Relaxed surfaces of Nb2Se (P4/nmm)

Miller indices refer to the conventional cell with roughly a = 3.4 Å, c = 10.1 Å. A slab's termination, or an adsorbate's site, needn't be the most stable one. Unless it was free, the lattice is the bulk crystal's, which may come from another functional.

A (001) slab (8 Nb and 4 Se atoms), relaxed in r2SCAN+rVV10:
12
Lattice="3.3891 0 0 0 3.3891 0 0 0 31.8729" pbc="T T F"
Se 0.847 0.847 7.374
Nb 2.542 2.542 8.559
Nb 0.847 0.847 10.207
Nb 2.542 2.542 11.718
Nb 0.847 0.847 13.385
Se 2.542 2.542 14.546
Se 0.847 0.847 17.327
Nb 2.542 2.542 18.488
Nb 0.847 0.847 20.155
Nb 2.542 2.542 21.665
Nb 0.847 0.847 23.314
Se 2.542 2.542 24.499

A (113) slab (24 Nb and 12 Se atoms), relaxed in r2SCAN+rVV10:
36
Lattice="4.7929 0 0 2.3964 12.2604 0 0 0 28.6854" pbc="T T F"
Se 4.793 3.786 7.305
Nb 2.396 4.107 8.357
Se 2.396 1.686 9.256
Nb 4.793 5.44 9.348
Nb 4.793 2.68 9.915
Nb 2.396 6.509 10.182
Nb 2.396 3.943 11.067
Se 4.793 0.343 11.193
Nb 4.793 7.835 11.217
Se 2.396 8.915 11.213
Nb 2.396 1.237 11.895
Nb 4.793 5.217 12.047
Nb 4.793 2.542 12.94
Nb 2.396 6.673 12.988
Se 4.793 11.113 13.107
Se 4.793 7.523 13.77
Nb 2.396 11.999 13.816
Nb 2.396 3.757 13.87
Nb 2.396 1.09 14.815
Nb 4.793 5.109 14.869
Se 2.396 9.585 14.915
Se 2.396 5.994 15.579
Nb 4.793 2.305 15.746
Nb 4.793 10.435 15.697
Nb 2.396 11.89 16.638
Nb 2.396 3.61 16.791
Se 4.793 4.504 17.492
Se 4.793 8.193 17.472
Nb 2.396 9.273 17.469
Nb 2.396 0.904 17.618
Nb 4.793 10.599 18.503
Nb 4.793 2.167 18.77
Nb 2.396 11.668 19.337
Se 2.396 3.162 19.429
Nb 2.396 0.74 20.328
Se 4.793 1.062 21.381

A (113) slab (36 Nb and 18 Se atoms), relaxed in r2SCAN+rVV10:
54
Lattice="4.7929 0 0 2.3964 12.2604 0 0 0 34.509" pbc="T T F"
Se 4.793 3.647 7.313
Nb 2.396 4.012 8.35
Se 2.396 1.591 9.279
Nb 4.793 5.371 9.301
Nb 4.793 2.596 9.94
Nb 2.396 6.463 10.116
Nb 2.396 3.891 11.041
Nb 4.793 7.806 11.124
Se 2.396 8.887 11.12
Se 4.793 0.252 11.225
Nb 2.396 1.179 11.907
Nb 4.793 5.18 11.994
Nb 4.793 2.505 12.932
Nb 2.396 6.639 12.895
Se 4.793 11.083 13.165
Se 4.793 7.52 13.673
Nb 2.396 3.726 13.844
Nb 2.396 12.034 13.856
Nb 4.793 5.108 14.795
Nb 2.396 1.09 14.864
Se 2.396 9.689 15.111
Se 2.396 6.004 15.49
Nb 4.793 2.315 15.762
Nb 4.793 10.627 15.791
Nb 2.396 3.646 16.752
Nb 2.396 11.958 16.801
Se 4.793 8.308 17.088
Se 4.793 4.584 17.421
Nb 2.396 0.934 17.708
Nb 2.396 9.246 17.757
Nb 4.793 2.266 18.718
Nb 4.793 10.577 18.747
Se 2.396 6.888 19.019
Se 2.396 3.203 19.398
Nb 2.396 11.802 19.645
Nb 4.793 7.784 19.714
Nb 2.396 0.858 20.653
Nb 2.396 9.167 20.665
Se 4.793 5.373 20.835
Se 4.793 1.809 21.344
Nb 2.396 6.253 21.614
Nb 4.793 10.388 21.577
Nb 4.793 7.712 22.515
Nb 2.396 11.713 22.602
Se 2.396 0.38 23.284
Se 2.396 4.006 23.389
Nb 4.793 5.086 23.384
Nb 2.396 9.002 23.468
Nb 2.396 6.429 24.393
Nb 4.793 10.297 24.569
Nb 4.793 7.521 25.208
Se 2.396 11.301 25.23
Nb 2.396 8.88 26.159
Se 4.793 9.245 27.196

A (213) slab (32 Nb and 16 Se atoms), relaxed in r2SCAN+rVV10:
48
Lattice="7.5782 0 0 -1.5156 10.9227 0 0 0 25.7507" pbc="T T F"
Se 1.998 6.584 7.415
Se 2.499 2.168 7.557
Nb 4.629 3.975 7.733
Nb -0.442 5.519 7.742
Nb 7.161 2.962 8.849
Nb 4.18 6.331 8.835
Nb 4.737 1.475 8.858
Se 6.408 7.742 8.852
Nb 1.922 4.404 9.023
Se 7.186 0.435 9.608
Nb 1.135 7.086 10.052
Nb 1.952 1.715 10.231
Nb 6.461 5.241 10.24
Se 3.386 8.463 10.215
Nb 4.208 3.552 10.366
Se 4.155 0.889 11.311
Nb 3.409 5.907 11.534
Nb 5.665 7.764 11.484
Nb 6.463 2.223 11.555
Nb 1.144 4.111 11.598
Se 0.354 9.099 11.588
Nb 2.619 8.465 12.745
Se 1.142 1.52 12.763
Nb 0.372 6.536 12.846
Nb 5.691 4.821 12.904
Nb 3.443 2.892 13.006
Se 4.921 9.837 12.988
Se 5.708 2.258 14.162
Nb 2.654 5.449 14.217
Nb 4.919 7.245 14.153
Nb -0.4 9.133 14.196
Nb 0.398 3.593 14.267
Se 1.908 10.468 14.44
Nb 1.854 7.805 15.384
Se 2.676 2.894 15.535
Nb -0.399 6.116 15.51
Nb 4.111 9.642 15.52
Nb 4.927 4.271 15.698
Se -1.124 10.922 16.143
Nb 4.14 6.953 16.727
Se -0.345 3.615 16.899
Nb 1.882 5.025 16.916
Nb -1.098 8.395 16.901
Nb 1.325 9.882 16.893
Nb 6.504 5.838 18.009
Nb 1.434 7.382 18.017
Se 3.564 9.189 18.194
Se 4.065 4.773 18.336

A (211) slab (28 Nb and 14 Se atoms), relaxed in r2SCAN+rVV10:
42
Lattice="7.5782 0 0 -3.0313 10.0463 0 0 0 24.9368" pbc="T T F"
Se 3.998 9.396 7.115
Nb 1.661 0.936 7.779
Nb -1.345 8.341 8.149
Nb 4.216 2.491 8.247
Se -0.98 3.649 8.257
Se 1.1 7.107 8.61
Nb 1.08 9.765 8.556
Nb 6.506 1.08 9.136
Nb 1.182 2.962 9.532
Nb 3.416 8.192 9.54
Se 3.427 4.302 9.918
Nb -1.855 9.884 10.202
Se -1.95 7.044 10.313
Nb 3.44 1.507 10.551
Nb 5.701 3.353 10.966
Nb 0.363 8.253 10.97
Nb 5.672 0.026 11.537
Se 0.387 4.574 11.508
Se 2.624 7.247 11.908
Nb 0.365 1.754 11.961
Nb 2.681 3.64 12.41
Nb 4.897 8.464 12.526
Nb 2.666 0.304 12.976
Se 4.955 4.857 13.029
Nb 4.937 2.032 13.4
Se -0.387 7.53 13.429
Nb -0.363 3.851 13.967
Nb 1.877 8.751 13.97
Nb 7.17 0.551 14.386
Se 1.95 5.06 14.623
Nb 1.855 2.22 14.735
Se 4.152 7.802 15.019
Nb 4.163 3.912 15.397
Nb -1.182 9.142 15.404
Nb 4.103 0.978 15.801
Se -1.1 4.998 16.327
Nb 6.498 2.339 16.38
Se 0.98 8.455 16.68
Nb 3.362 9.613 16.69
Nb 1.345 3.763 16.788
Nb 1.37 1.122 17.158
Se 3.58 2.708 17.822

A (103) slab (20 Nb and 10 Se atoms), relaxed in r2SCAN+rVV10 with the first 12 atoms held:
30
Lattice="3.3891 0 0 0 14.2128 0 0 0 26.5281" pbc="T T F"
Se 0.847 6.411 11.681
Nb 0.847 2.012 12.028
Nb 2.542 4.387 12.034
Nb 0.847 11.583 12.126
Nb 2.542 13.958 12.132
Se 2.542 9.559 12.479
Se 0.847 3.987 14.049
Nb 2.542 1.962 14.402
Nb 0.847 13.801 14.396
Nb 0.847 9.159 14.494
Nb 2.542 11.533 14.5
Se 2.542 7.134 14.847
Nb 2.542 4.381 7.391
Nb 0.847 2.225 7.55
Se 0.847 6.456 7.601
Se 2.542 0.159 7.719
Nb 0.847 4.398 9.67
Nb 2.542 6.502 9.665
Nb 2.542 2.115 9.767
Nb 0.847 13.929 9.751
Se 2.542 11.931 10.1
Se 0.847 1.615 16.428
Nb 0.847 11.431 16.761
Nb 2.542 13.829 16.777
Nb 0.847 7.043 16.863
Nb 2.542 9.148 16.858
Se 0.847 13.387 18.809
Se 2.542 7.089 18.928
Nb 2.542 11.32 18.978
Nb 0.847 9.164 19.138

A (212) slab (32 Nb and 16 Se atoms), relaxed in r2SCAN+rVV10:
48
Lattice="7.5782 0 0 1.5156 10.3836 0 0 0 26.093" pbc="T T F"
Se 5.556 0.811 7.291
Nb 7.673 2.567 7.726
Se 5.023 5.221 7.766
Nb 2.596 4.103 7.94
Nb 1.722 10.311 8.484
Nb 2.61 1.404 8.7
Nb 4.954 2.827 9.053
Nb 7.2 4.762 9.134
Se 4.164 9.159 9.089
Se 1.851 6.149 9.334
Nb 6.508 10.371 9.866
Nb 7.237 1.787 10.262
Nb 1.914 3.477 10.374
Nb 4.165 5.349 10.434
Se 6.432 6.664 10.807
Se 8.708 9.404 10.829
Nb 1.918 0.309 11.246
Nb 4.177 2.173 11.563
Nb 6.439 3.954 11.749
Nb 1.126 5.798 11.96
Se 3.392 7.092 12.268
Se 5.684 9.828 12.333
Nb 6.466 0.766 12.783
Nb 1.142 2.69 12.955
Nb 3.405 4.389 13.138
Nb 5.659 6.313 13.31
Se 7.957 7.635 13.76
Se 2.671 10.371 13.825
Nb 3.421 1.282 14.133
Nb 5.686 3.125 14.344
Nb 7.948 4.907 14.53
Nb 2.629 6.771 14.847
Se 5.694 0.415 15.286
Se 4.932 8.059 15.263
Nb 0.382 1.73 15.659
Nb 2.633 3.602 15.719
Nb 4.888 5.293 15.831
Nb 7.133 7.092 16.227
Se 2.696 0.93 16.759
Nb 4.925 2.318 16.959
Nb 7.171 4.253 17.04
Se 1.898 8.304 17.004
Nb 1.937 5.675 17.393
Nb 4.341 7.152 17.609
Nb 1.95 2.976 18.153
Se 7.102 1.858 18.327
Nb 4.452 4.512 18.367
Se 6.569 6.268 18.802

A (221) slab (36 Nb and 18 Se atoms), relaxed in r2SCAN+rVV10:
54
Lattice="4.7929 0 0 2.3964 20.0067 0 0 0 25.1546" pbc="T T F"
Se 4.793 6.418 6.955
Nb 2.396 7.217 7.711
Nb 4.793 8.866 7.931
Se 2.396 12.841 7.918
Nb 2.396 10.221 8.148
Se 4.793 16.007 8.312
Nb 4.793 11.881 8.402
Se 4.793 2.49 8.936
Nb 2.396 16.852 8.975
Nb 4.793 18.524 9.087
Nb 2.396 19.874 9.222
Nb 2.396 1.523 9.43
Se 2.396 5.529 9.658
Nb 4.793 6.736 9.785
Nb 2.396 8.395 10.155
Nb 4.793 9.998 10.393
Nb 2.396 11.69 10.563
Se 4.793 12.852 10.766
Se 2.396 15.299 11.032
Nb 4.793 16.46 11.121
Nb 2.396 18.161 11.353
Nb 4.793 19.784 11.514
Nb 4.793 1.485 11.615
Se 2.396 2.632 11.757
Se 4.793 5.301 12.016
Nb 2.396 6.417 12.203
Nb 4.793 8.088 12.465
Nb 2.396 9.623 12.69
Nb 4.793 11.294 12.952
Se 2.396 12.409 13.139
Se 4.793 15.079 13.398
Nb 2.396 16.225 13.539
Nb 4.793 17.933 13.64
Nb 2.396 19.556 13.801
Nb 2.396 1.251 14.033
Se 4.793 2.412 14.122
Se 2.396 4.858 14.388
Nb 4.793 6.02 14.592
Nb 2.396 7.712 14.761
Nb 4.793 9.315 15
Nb 2.396 10.974 15.37
Se 4.793 12.182 15.496
Nb 4.793 16.187 15.725
Nb 2.396 17.843 15.932
Nb 4.793 19.193 16.068
Nb 4.793 0.858 16.18
Se 2.396 15.22 16.219
Se 2.396 1.704 16.843
Nb 2.396 5.83 16.753
Nb 4.793 7.489 17.007
Se 4.793 4.869 17.237
Nb 2.396 8.844 17.224
Nb 4.793 10.493 17.444
Se 2.396 11.292 18.2

A (112) slab (20 Nb and 10 Se atoms), relaxed in r2SCAN+rVV10:
30
Lattice="4.7929 0 0 0 11.0274 0 0 0 26.5257" pbc="T T F"
Se 0 4.835 7.172
Nb 2.396 5.347 8.144
Nb 0 6.832 8.885
Se 2.396 3.114 9.445
Nb 2.396 8.035 9.518
Nb 0 4.208 9.959
Se 2.396 10.584 10.111
Nb 0 9.529 10.308
Nb 2.396 5.657 10.829
Se 0 2.102 11.59
Nb 0 7.1 11.572
Nb 2.396 3.106 12.134
Nb 2.396 8.66 12.265
Nb 0 4.608 12.905
Se 0 9.686 12.876
Nb 2.396 5.989 13.62
Se 2.396 0.912 13.65
Nb 0 1.938 14.261
Nb 0 7.491 14.392
Se 2.396 8.496 14.935
Nb 2.396 3.497 14.953
Nb 0 4.941 15.696
Nb 2.396 1.068 16.218
Se 0 0.013 16.415
Nb 2.396 6.389 16.567
Nb 0 2.563 17.008
Se 0 7.483 17.08
Nb 2.396 3.766 17.641
Nb 0 5.251 18.381
Se 2.396 5.762 19.354

A (223) slab (40 Nb and 20 Se atoms), relaxed in r2SCAN+rVV10:
60
Lattice="4.7929 0 0 2.3964 21.1237 0 0 0 27.3576" pbc="T T F"
Se 4.793 5.423 7.145
Nb 2.396 6.083 8.021
Se 2.396 15.452 8.222
Nb 4.793 7.646 8.573
Nb 2.396 8.911 9.079
Nb 4.793 16.034 9.142
Se 2.396 11.516 9.339
Se 2.396 3.945 9.505
Nb 4.793 10.501 9.656
Nb 2.396 17.597 9.738
Nb 4.793 5.064 9.943
Nb 4.793 18.868 10.234
Se 2.396 0.347 10.611
Nb 2.396 6.619 10.614
Se 4.793 14.006 10.716
Nb 2.396 20.424 10.875
Nb 2.396 15.168 11.082
Nb 4.793 8.127 11.196
Se 4.793 3.094 11.732
Nb 2.396 9.737 11.694
Nb 4.793 16.704 11.823
Nb 2.396 4.162 12.17
Se 4.793 10.796 12.188
Nb 2.396 18.213 12.406
Nb 4.793 5.746 12.776
Se 2.396 13.31 12.982
Nb 4.793 19.836 12.952
Nb 2.396 7.195 13.338
Nb 4.793 14.368 13.407
Se 2.396 20.926 13.413
Se 2.396 2.195 13.944
Nb 4.793 8.753 13.951
Nb 2.396 15.926 14.019
Nb 4.793 3.286 14.406
Se 2.396 9.812 14.376
Nb 4.793 17.376 14.581
Nb 2.396 4.909 14.952
Se 4.793 12.325 15.169
Nb 2.396 18.96 15.188
Nb 4.793 6.418 15.534
Se 4.793 20.028 15.626
Nb 2.396 13.385 15.664
Nb 4.793 14.995 16.162
Nb 2.396 7.954 16.276
Nb 2.396 2.698 16.482
Se 4.793 9.116 16.641
Se 4.793 1.651 16.746
Nb 2.396 16.502 16.744
Nb 4.793 4.253 17.123
Nb 4.793 18.058 17.414
Nb 2.396 5.525 17.62
Nb 4.793 12.621 17.702
Se 2.396 19.176 17.852
Se 2.396 11.606 18.018
Nb 4.793 7.087 18.216
Nb 2.396 14.211 18.279
Nb 4.793 15.475 18.785
Se 2.396 7.67 19.136
Nb 2.396 17.039 19.337
Se 4.793 17.698 20.213

A (223) slab (60 Nb and 30 Se atoms), relaxed in r2SCAN+rVV10:
90
Lattice="4.7929 0 0 2.3964 21.1237 0 0 0 32.991" pbc="T T F"
Se 4.793 5.392 7.161
Nb 2.396 6.04 8.049
Se 2.396 15.354 8.257
Nb 4.793 7.602 8.602
Nb 2.396 8.863 9.101
Nb 4.793 15.988 9.149
Se 2.396 11.469 9.395
Se 2.396 3.932 9.57
Nb 4.793 10.45 9.703
Nb 2.396 17.568 9.679
Nb 4.793 5.056 9.96
Nb 4.793 18.85 10.145
Se 2.396 0.337 10.431
Nb 2.396 6.613 10.662
Se 4.793 13.953 10.732
Nb 2.396 20.42 10.737
Nb 2.396 15.097 11.086
Nb 4.793 8.107 11.24
Nb 2.396 9.757 11.713
Se 4.793 3.117 11.795
Nb 4.793 16.67 11.777
Nb 2.396 4.201 12.211
Se 4.793 10.789 12.243
Nb 2.396 18.177 12.321
Nb 4.793 19.822 12.784
Nb 4.793 5.761 12.852
Se 2.396 13.249 12.996
Se 2.396 20.905 13.261
Nb 2.396 7.181 13.409
Nb 4.793 14.324 13.37
Nb 4.793 8.756 13.962
Nb 2.396 15.898 13.989
Se 2.396 2.304 14.062
Nb 4.793 3.396 14.45
Se 2.396 9.81 14.385
Nb 4.793 17.34 14.512
Nb 2.396 18.932 15.043
Nb 2.396 4.936 15.101
Se 4.793 12.473 15.294
Se 4.793 19.995 15.444
Nb 4.793 6.364 15.636
Nb 2.396 13.559 15.663
Nb 4.793 15.11 16.24
Nb 2.396 7.906 16.26
Se 4.793 1.538 16.353
Se 4.793 8.983 16.638
Nb 2.396 2.615 16.731
Nb 2.396 16.535 16.751
Nb 4.793 18.085 17.328
Nb 4.793 4.156 17.355
Se 2.396 11.65 17.547
Se 2.396 19.172 17.697
Nb 2.396 5.584 17.89
Nb 4.793 12.712 17.948
Nb 4.793 7.124 18.541
Nb 2.396 14.305 18.479
Se 2.396 0.711 18.606
Se 2.396 8.217 18.929
Nb 4.793 1.765 19.029
Nb 4.793 15.747 19.002
Nb 2.396 3.339 19.582
Nb 2.396 17.321 19.621
Se 4.793 10.739 19.73
Se 4.793 18.396 19.995
Nb 4.793 4.76 20.139
Nb 2.396 11.822 20.207
Nb 4.793 13.467 20.67
Se 2.396 20.855 20.748
Nb 2.396 6.32 20.78
Se 4.793 7.404 21.196
Nb 2.396 14.974 21.214
Nb 2.396 0.764 21.278
Nb 4.793 2.414 21.751
Nb 4.793 16.548 21.905
Nb 2.396 3.908 22.329
Nb 4.793 11.225 22.254
Se 2.396 17.692 22.259
Se 2.396 10.184 22.56
Nb 2.396 12.794 22.846
Nb 4.793 5.465 23.031
Nb 4.793 0.07 23.288
Nb 4.793 14.077 23.312
Se 2.396 6.589 23.421
Se 4.793 20.175 23.596
Nb 2.396 15.657 23.842
Nb 2.396 1.657 23.89
Nb 4.793 2.919 24.389
Se 4.793 16.291 24.734
Nb 2.396 4.481 24.942
Se 4.793 5.129 25.83
